Relaxed structures from a DFT study of the reaction Cl* + H* → HCl(g) (recombinative desorption) at the two atoms of one dimer (Si-Cl and Si-H) on otherwise clean Si0.25Ge0.75(001)-2×1, strained to the lattice of Si (−3.0%)

They can include metastable forms and reference structures, such as a clean host or a free molecule. Learned potentials proposed many of the starting structures, and made any amorphous part.

A slab (ClGe83H33Si29), relaxed in r2SCAN+rVV10 with the first 64 atoms held:
146
Lattice="15.3748 0 0 0 15.3748 0 0 0 25" pbc="T T F"
H 1.922 0.773 6
H 5.766 0.773 6
H 9.609 0.773 6
H 13.453 0.773 6
H 1.922 3.07 6
H 5.766 3.07 6
H 9.609 3.07 6
H 13.453 3.07 6
H 1.922 4.617 6
H 9.609 4.617 6
H 13.453 4.617 6
H 5.766 4.654 6.033
H 1.922 6.914 6
H 5.766 6.877 6.033
H 9.609 6.914 6
H 13.453 6.914 6
H 1.922 8.461 6
H 5.766 8.461 6
H 9.609 8.461 6
H 13.453 8.498 6.033
H 13.453 10.72 6.033
H 1.922 10.758 6
H 5.766 10.758 6
H 9.609 10.758 6
H 1.922 12.342 6.033
H 5.766 12.342 6.033
H 9.609 12.305 6
H 13.453 12.305 6
H 1.922 14.564 6.033
H 5.766 14.564 6.033
H 9.609 14.601 6
H 13.453 14.601 6
Ge 1.922 1.922 7.026
Ge 5.766 1.922 7.026
Ge 9.609 1.922 7.026
Ge 13.453 1.922 7.026
Ge 1.922 5.766 7.026
Si 5.766 5.766 7.026
Ge 9.609 5.766 7.026
Ge 13.453 5.766 7.026
Ge 1.922 9.609 7.026
Ge 5.766 9.609 7.026
Ge 9.609 9.609 7.026
Si 13.453 9.609 7.026
Si 1.922 13.453 7.026
Si 5.766 13.453 7.026
Ge 9.609 13.453 7.026
Ge 13.453 13.453 7.026
Ge 0 1.922 8.456
Ge 3.844 1.922 8.456
Si 7.687 1.922 8.456
Ge 11.531 1.922 8.456
Ge 0 5.766 8.456
Si 3.844 5.766 8.456
Ge 7.687 5.766 8.456
Ge 11.531 5.766 8.456
Ge 0 9.609 8.456
Ge 3.844 9.609 8.456
Ge 7.687 9.609 8.456
Si 11.531 9.609 8.456
Ge 0 13.453 8.456
Ge 3.844 13.453 8.456
Si 7.687 13.453 8.456
Ge 11.531 13.453 8.456
Si 7.637 0.001 9.814
Si 11.578 11.507 9.827
Si 15.371 11.53 9.847
Ge 3.828 0 9.905
Ge 11.563 0.002 9.917
Si 15.321 0.003 9.879
Ge 7.675 3.816 9.868
Ge 11.602 3.847 9.907
Ge 15.353 3.843 9.9
Ge 3.912 3.871 9.866
Ge 3.831 7.657 9.875
Ge 7.648 7.685 9.898
Ge 11.565 7.713 9.868
Ge 15.359 7.687 9.916
Ge 3.85 11.531 9.906
Ge 7.675 11.558 9.867
Ge 1.96 3.854 11.236
Ge 9.626 3.857 11.244
Si 1.879 11.5 11.195
Ge 9.663 11.528 11.215
Ge 9.537 15.343 11.228
Si 1.858 15.354 11.199
Si 1.921 7.714 11.253
Ge 9.611 7.723 11.254
Ge 13.476 11.531 11.3
Si 13.468 0.034 11.361
Ge 5.8 3.834 11.404
Ge 5.734 7.676 11.386
Ge 13.441 7.685 11.411
Ge 5.784 11.549 11.388
Ge 5.78 15.365 11.362
Ge 13.488 3.831 11.453
Ge 1.918 1.876 12.61
Si 1.924 9.629 12.559
Si 9.653 9.632 12.61
Ge 1.923 13.424 12.572
Si 9.586 13.427 12.615
Ge 9.589 1.922 12.656
Ge 1.93 5.801 12.655
Ge 9.681 5.782 12.659
Si 13.451 1.878 12.83
Ge 5.75 9.609 12.844
Ge 13.454 13.479 12.779
Ge 5.73 1.903 12.886
Ge 5.768 5.763 12.883
Ge 13.487 5.776 12.936
Ge 13.44 9.646 12.853
Ge 5.782 13.46 12.898
Ge 0.117 9.489 14.149
Ge 7.798 9.608 14.15
Ge 11.438 13.324 14.149
Ge 0.03 1.808 14.201
Si 3.732 2.014 14.195
Ge 11.502 2.056 14.222
Ge 7.791 5.804 14.227
Si 0.115 5.94 14.233
Ge 11.413 9.687 14.201
Ge 3.716 9.753 14.165
Si 3.743 13.321 14.157
Ge 0.054 13.605 14.209
Si 7.812 13.55 14.183
Ge 7.731 1.763 14.288
Ge 3.791 5.59 14.296
Ge 11.471 5.706 14.298
Ge 0.953 3.875 15.027
Ge 2.83 7.667 15.041
Ge 1.005 11.561 15.034
Si 8.758 11.598 14.97
Ge 2.866 15.353 14.99
Ge 10.534 15.373 15.005
Ge 8.733 3.78 15.156
Si 8.512 7.726 15.431
Si 10.899 7.718 15.432
Si 0.532 7.708 15.743
Si 8.245 15.283 15.745
Ge 11.018 11.536 15.846
Ge 3.376 11.578 15.841
Ge 0.518 0.02 15.886
Ge 3.31 3.736 15.88
Ge 11.122 3.843 15.927
H 11.376 7.778 16.844
Cl 7.693 7.787 17.34

A slab (ClGe83H33Si29), relaxed in r2SCAN+rVV10 with the first 64 atoms held:
146
Lattice="15.3748 0 0 0 15.3748 0 0 0 25" pbc="T T F"
H 1.922 0.773 6
H 5.766 0.773 6
H 9.609 0.773 6
H 13.453 0.773 6
H 1.922 3.07 6
H 5.766 3.07 6
H 9.609 3.07 6
H 13.453 3.07 6
H 1.922 4.617 6
H 9.609 4.617 6
H 13.453 4.617 6
H 5.766 4.654 6.033
H 1.922 6.914 6
H 5.766 6.877 6.033
H 9.609 6.914 6
H 13.453 6.914 6
H 1.922 8.461 6
H 5.766 8.461 6
H 9.609 8.461 6
H 13.453 8.498 6.033
H 13.453 10.72 6.033
H 1.922 10.758 6
H 5.766 10.758 6
H 9.609 10.758 6
H 1.922 12.342 6.033
H 5.766 12.342 6.033
H 9.609 12.305 6
H 13.453 12.305 6
H 1.922 14.564 6.033
H 5.766 14.564 6.033
H 9.609 14.601 6
H 13.453 14.601 6
Ge 1.922 1.922 7.026
Ge 5.766 1.922 7.026
Ge 9.609 1.922 7.026
Ge 13.453 1.922 7.026
Ge 1.922 5.766 7.026
Si 5.766 5.766 7.026
Ge 9.609 5.766 7.026
Ge 13.453 5.766 7.026
Ge 1.922 9.609 7.026
Ge 5.766 9.609 7.026
Ge 9.609 9.609 7.026
Si 13.453 9.609 7.026
Si 1.922 13.453 7.026
Si 5.766 13.453 7.026
Ge 9.609 13.453 7.026
Ge 13.453 13.453 7.026
Ge 0 1.922 8.456
Ge 3.844 1.922 8.456
Si 7.687 1.922 8.456
Ge 11.531 1.922 8.456
Ge 0 5.766 8.456
Si 3.844 5.766 8.456
Ge 7.687 5.766 8.456
Ge 11.531 5.766 8.456
Ge 0 9.609 8.456
Ge 3.844 9.609 8.456
Ge 7.687 9.609 8.456
Si 11.531 9.609 8.456
Ge 0 13.453 8.456
Ge 3.844 13.453 8.456
Si 7.687 13.453 8.456
Ge 11.531 13.453 8.456
Si 7.666 0.003 9.798
Si 11.553 11.505 9.82
Ge 3.866 0.001 9.908
Ge 11.611 0.001 9.913
Si 15.351 0.002 9.871
Ge 7.621 3.817 9.881
Ge 11.537 3.841 9.905
Ge 15.302 3.845 9.898
Ge 3.862 3.877 9.868
Ge 0.027 7.686 9.908
Ge 3.874 7.658 9.886
Ge 7.673 7.684 9.894
Ge 11.591 7.71 9.87
Ge 3.832 11.53 9.9
Si 15.359 11.531 9.861
Ge 7.653 11.559 9.88
Ge 1.897 3.867 11.237
Si 1.875 11.506 11.207
Ge 9.65 11.515 11.221
Ge 9.579 15.333 11.192
Si 1.889 15.362 11.187
Ge 9.568 3.83 11.266
Si 1.959 7.721 11.257
Ge 9.642 7.708 11.254
Ge 13.436 11.539 11.294
Ge 5.832 0.001 11.357
Si 13.52 0.024 11.365
Ge 13.417 3.808 11.435
Ge 5.731 3.855 11.419
Ge 5.784 7.684 11.404
Ge 13.487 7.679 11.392
Ge 5.743 11.549 11.398
Ge 1.908 1.883 12.595
Si 1.928 9.631 12.57
Si 9.592 9.615 12.615
Ge 1.926 13.442 12.575
Si 9.583 13.438 12.589
Ge 9.567 1.869 12.664
Ge 1.925 5.813 12.669
Ge 9.596 5.768 12.67
Si 13.447 1.868 12.83
Ge 13.473 9.636 12.824
Ge 13.452 13.474 12.793
Ge 5.726 1.911 12.879
Ge 5.797 5.776 12.916
Ge 13.516 5.759 12.897
Ge 5.784 9.622 12.868
Ge 5.783 13.473 12.89
Si 7.823 13.359 14.148
Ge 11.42 13.628 14.146
Si 3.713 1.79 14.169
Ge 11.483 1.768 14.206
Ge 0.025 2.031 14.194
Ge 11.495 5.825 14.244
Ge 3.735 9.527 14.167
Ge 11.437 9.579 14.153
Ge 0.123 9.676 14.165
Ge 7.82 9.712 14.201
Ge 0.062 13.279 14.208
Si 3.754 13.649 14.162
Ge 7.703 2.021 14.32
Si 0.1 5.632 14.263
Ge 7.801 5.706 14.3
Ge 3.796 5.926 14.298
Si 0.992 7.631 14.948
Ge 2.864 3.833 15.028
Ge 2.875 11.618 14.994
Ge 10.455 11.606 15.017
Ge 0.973 15.353 15.028
Si 8.677 15.361 14.964
Ge 10.537 3.797 15.097
Si 8.377 7.732 15.415
Si 10.77 7.723 15.47
Si 8.172 11.593 15.714
Ge 3.352 0.023 15.814
Ge 0.497 3.832 15.86
Ge 3.239 7.767 15.889
Ge 0.53 11.477 15.876
Ge 10.955 15.361 15.872
Ge 8.184 3.856 15.959
H 11.33 7.77 16.849
Cl 7.639 7.784 17.359

A slab (Ge83H32Si29), relaxed in r2SCAN+rVV10 with the first 64 atoms held:
144
Lattice="15.3748 0 0 0 15.3748 0 0 0 25" pbc="T T F"
H 1.922 0.773 6
H 5.766 0.773 6
H 9.609 0.773 6
H 13.453 0.773 6
H 1.922 3.07 6
H 5.766 3.07 6
H 9.609 3.07 6
H 13.453 3.07 6
H 1.922 4.617 6
H 9.609 4.617 6
H 13.453 4.617 6
H 5.766 4.654 6.033
H 1.922 6.914 6
H 5.766 6.877 6.033
H 9.609 6.914 6
H 13.453 6.914 6
H 1.922 8.461 6
H 5.766 8.461 6
H 9.609 8.461 6
H 13.453 8.498 6.033
H 13.453 10.72 6.033
H 1.922 10.758 6
H 5.766 10.758 6
H 9.609 10.758 6
H 1.922 12.342 6.033
H 5.766 12.342 6.033
H 9.609 12.305 6
H 13.453 12.305 6
H 1.922 14.564 6.033
H 5.766 14.564 6.033
H 9.609 14.601 6
H 13.453 14.601 6
Ge 1.922 1.922 7.026
Ge 5.766 1.922 7.026
Ge 9.609 1.922 7.026
Ge 13.453 1.922 7.026
Ge 1.922 5.766 7.026
Si 5.766 5.766 7.026
Ge 9.609 5.766 7.026
Ge 13.453 5.766 7.026
Ge 1.922 9.609 7.026
Ge 5.766 9.609 7.026
Ge 9.609 9.609 7.026
Si 13.453 9.609 7.026
Si 1.922 13.453 7.026
Si 5.766 13.453 7.026
Ge 9.609 13.453 7.026
Ge 13.453 13.453 7.026
Ge 0 1.922 8.456
Ge 3.844 1.922 8.456
Si 7.687 1.922 8.456
Ge 11.531 1.922 8.456
Ge 0 5.766 8.456
Si 3.844 5.766 8.456
Ge 7.687 5.766 8.456
Ge 11.531 5.766 8.456
Ge 0 9.609 8.456
Ge 3.844 9.609 8.456
Ge 7.687 9.609 8.456
Si 11.531 9.609 8.456
Ge 0 13.453 8.456
Ge 3.844 13.453 8.456
Si 7.687 13.453 8.456
Ge 11.531 13.453 8.456
Si 7.635 0.001 9.811
Si -0.001 11.529 9.846
Si 11.582 11.507 9.823
Ge 3.824 0 9.902
Ge 11.566 0.001 9.912
Si 15.321 0.003 9.88
Ge 7.678 3.817 9.868
Ge 11.616 3.846 9.901
Ge 15.36 3.844 9.899
Ge 3.922 3.873 9.87
Ge 3.83 7.657 9.876
Ge 7.639 7.685 9.906
Ge 11.544 7.713 9.876
Ge 15.354 7.686 9.916
Ge 3.855 11.529 9.91
Ge 7.672 11.557 9.865
Ge 9.641 3.847 11.229
Ge 1.967 3.855 11.237
Si 1.881 11.501 11.195
Ge 9.666 11.531 11.201
Ge 9.541 15.34 11.216
Si 1.857 15.356 11.199
Si 1.917 7.715 11.25
Ge 9.595 7.728 11.283
Ge 13.478 11.534 11.297
Si 13.467 0.032 11.359
Ge 5.81 3.844 11.416
Ge 5.724 7.676 11.398
Ge 13.429 7.682 11.404
Ge 5.789 11.542 11.398
Ge 5.775 15.367 11.355
Ge 13.496 3.825 11.452
Ge 1.918 1.877 12.611
Ge 9.587 1.915 12.641
Si 1.918 9.629 12.557
Si 9.618 9.657 12.631
Ge 1.922 13.426 12.573
Si 9.584 13.427 12.602
Ge 1.925 5.803 12.654
Ge 9.642 5.76 12.677
Si 13.448 1.874 12.831
Ge 13.445 9.641 12.842
Ge 13.451 13.479 12.78
Ge 5.728 1.902 12.88
Ge 5.781 5.771 12.909
Ge 13.49 5.777 12.929
Ge 5.762 9.605 12.866
Ge 5.777 13.465 12.89
Ge 11.432 13.307 14.142
Ge 0.028 1.804 14.2
Si 3.733 2.014 14.195
Ge 11.493 2.049 14.212
Si 0.113 5.938 14.235
Ge 0.114 9.486 14.152
Ge 7.79 9.535 14.214
Ge 11.43 9.73 14.21
Ge 3.711 9.751 14.161
Si 3.743 13.322 14.156
Ge 0.052 13.605 14.207
Si 7.81 13.554 14.162
Ge 7.736 1.772 14.266
Ge 3.785 5.591 14.296
Ge 11.494 5.645 14.324
Ge 7.785 5.9 14.292
Ge 0.947 3.871 15.027
Ge 2.821 7.667 15.04
Si 10.532 7.691 14.962
Ge 0.998 11.561 15.035
Si 8.695 11.575 14.955
Ge 2.871 15.353 14.992
Ge 10.526 15.362 14.988
Ge 8.667 3.82 15.148
Si 0.524 7.705 15.746
Si 8.241 15.288 15.732
Si 8.335 7.745 15.759
Ge 3.37 11.576 15.836
Ge 0.52 0.018 15.884
Ge 3.304 3.737 15.879
Ge 11.064 3.8 15.947
Ge 10.964 11.551 15.864
